Relaxed structures: Fm-3m Ni(100) on Im-3m W(100)

8 cells of Ni(100) on 5 of W(100), with [010] along [02-1]; the film is strained by +1.8% and +1.8% in the plane and −2.0% along its normal. The learned potential PET-MAD placed the film on the substrate, for up to three pairs of terminations. DFT then relaxed up to 6 Å on each side of the interface, with the rest of the substrate held and the rest of the film rigid, and the same atoms of each slab alone.

The interface (Ni56W40), relaxed in r2SCAN+rVV10:
96
Lattice="3.1589 6.3177 0 -6.3177 3.1589 0 0 0 38.4" pbc="T T F"
W -1.573 1.579 7.639
W -4.732 4.738 7.639
W -1.573 4.738 7.639
W 1.586 4.738 7.639
W -1.573 7.897 7.639
W -6.315 3.159 9.034
W -3.156 3.159 9.034
W 0.002 3.159 9.034
W -3.156 6.318 9.034
W 0.002 6.318 9.034
W -1.579 1.58 10.684
W -4.738 4.738 10.684
W -1.579 4.738 10.684
W 1.58 4.738 10.684
W -1.579 7.897 10.684
W 0 0 12.228
W -3.159 3.159 12.228
W 0 3.159 12.228
W -3.159 6.318 12.228
W 0 6.318 12.228
W -1.584 1.577 13.829
W -4.733 4.743 13.829
W -1.575 4.734 13.83
W 1.58 4.739 13.828
W -1.583 7.903 13.829
W -0.01 0.006 15.414
W -3.159 3.161 15.374
W 0.01 3.156 15.415
W -3.154 6.329 15.415
W -0.004 6.31 15.415
W -1.614 1.609 17.001
W -4.703 4.713 17.002
W -1.607 4.706 17.002
W 1.58 4.741 17.014
W -1.552 7.934 17.001
W -3.159 3.16 18.495
W -0.204 0.131 18.605
W 0.206 3.035 18.605
W -0.128 6.117 18.605
W -3.031 6.527 18.605
Ni 1.579 4.745 20.155
Ni -0.894 4.021 20.487
Ni -4.015 5.433 20.491
Ni 0.852 7.218 20.489
Ni -2.269 8.63 20.492
Ni -0.002 1.586 20.601
Ni -1.58 6.326 20.601
Ni -3.161 3.166 20.803
Ni 0.791 3.221 22.183
Ni 0.053 5.532 22.183
Ni 2.363 6.271 22.184
Ni -3.215 7.118 22.184
Ni -1.539 2.381 22.28
Ni -4.782 3.952 22.281
Ni -2.374 4.788 22.28
Ni -0.787 7.863 22.281
Ni -0.002 1.587 23.924
Ni -3.16 3.167 23.915
Ni -0.773 3.98 23.917
Ni 1.578 4.746 23.927
Ni -3.974 5.554 23.917
Ni -1.581 6.325 23.924
Ni 0.812 7.096 23.917
Ni -2.389 8.671 23.917
Ni -1.581 2.377 25.613
Ni 0.788 3.167 25.613
Ni -4.74 3.956 25.613
Ni -2.371 4.746 25.613
Ni -0.002 5.536 25.613
Ni 2.368 6.325 25.613
Ni -3.16 7.115 25.613
Ni -0.791 7.905 25.613
Ni -0.002 1.587 27.313
Ni -3.16 3.167 27.313
Ni -0.791 3.956 27.313
Ni 1.578 4.746 27.313
Ni -3.95 5.536 27.313
Ni -1.581 6.325 27.313
Ni 0.788 7.115 27.313
Ni -2.371 8.694 27.313
Ni -1.581 2.377 29.013
Ni 0.788 3.167 29.013
Ni -4.74 3.956 29.013
Ni -2.371 4.746 29.013
Ni -0.002 5.536 29.013
Ni 2.368 6.325 29.013
Ni -3.16 7.115 29.013
Ni -0.791 7.905 29.013
Ni -0.002 1.587 30.713
Ni -3.16 3.167 30.713
Ni -0.791 3.956 30.713
Ni 1.578 4.746 30.713
Ni -3.95 5.536 30.713
Ni -1.581 6.325 30.713
Ni 0.788 7.115 30.713
Ni -2.371 8.694 30.713

The strained slab of Fm-3m Ni(100) alone (Ni56), relaxed in r2SCAN+rVV10:
56
Lattice="3.1589 6.3177 0 -6.3177 3.1589 0 0 0 24" pbc="T T F"
Ni -0.001 1.587 6.958
Ni -3.16 3.167 6.958
Ni -0.791 3.957 6.958
Ni 1.578 4.746 6.958
Ni -3.95 5.536 6.958
Ni -1.581 6.326 6.958
Ni 0.788 7.115 6.958
Ni -2.37 8.695 6.958
Ni -1.581 2.377 8.582
Ni 0.788 3.167 8.582
Ni -4.74 3.957 8.582
Ni -2.37 4.746 8.582
Ni -0.001 5.536 8.582
Ni 2.368 6.326 8.582
Ni -3.16 7.115 8.582
Ni -0.791 7.905 8.582
Ni -0.001 1.588 10.304
Ni -3.16 3.167 10.304
Ni -0.791 3.957 10.304
Ni 1.578 4.746 10.304
Ni -3.95 5.536 10.304
Ni -1.581 6.326 10.304
Ni 0.788 7.115 10.304
Ni -2.37 8.695 10.304
Ni -1.581 2.377 12
Ni 0.788 3.167 12
Ni -4.74 3.957 12
Ni -2.37 4.746 12
Ni -0.001 5.536 12
Ni 2.368 6.326 12
Ni -3.16 7.115 12
Ni -0.791 7.905 12
Ni -0.001 1.588 13.7
Ni -3.16 3.167 13.7
Ni -0.791 3.957 13.7
Ni 1.578 4.746 13.7
Ni -3.95 5.536 13.7
Ni -1.581 6.326 13.7
Ni 0.788 7.115 13.7
Ni -2.37 8.695 13.7
Ni -1.581 2.377 15.4
Ni 0.788 3.167 15.4
Ni -4.74 3.957 15.4
Ni -2.37 4.746 15.4
Ni -0.001 5.536 15.4
Ni 2.368 6.326 15.4
Ni -3.16 7.115 15.4
Ni -0.791 7.905 15.4
Ni -0.001 1.588 17.1
Ni -3.16 3.167 17.1
Ni -0.791 3.957 17.1
Ni 1.578 4.746 17.1
Ni -3.95 5.536 17.1
Ni -1.581 6.326 17.1
Ni 0.788 7.115 17.1
Ni -2.37 8.695 17.1
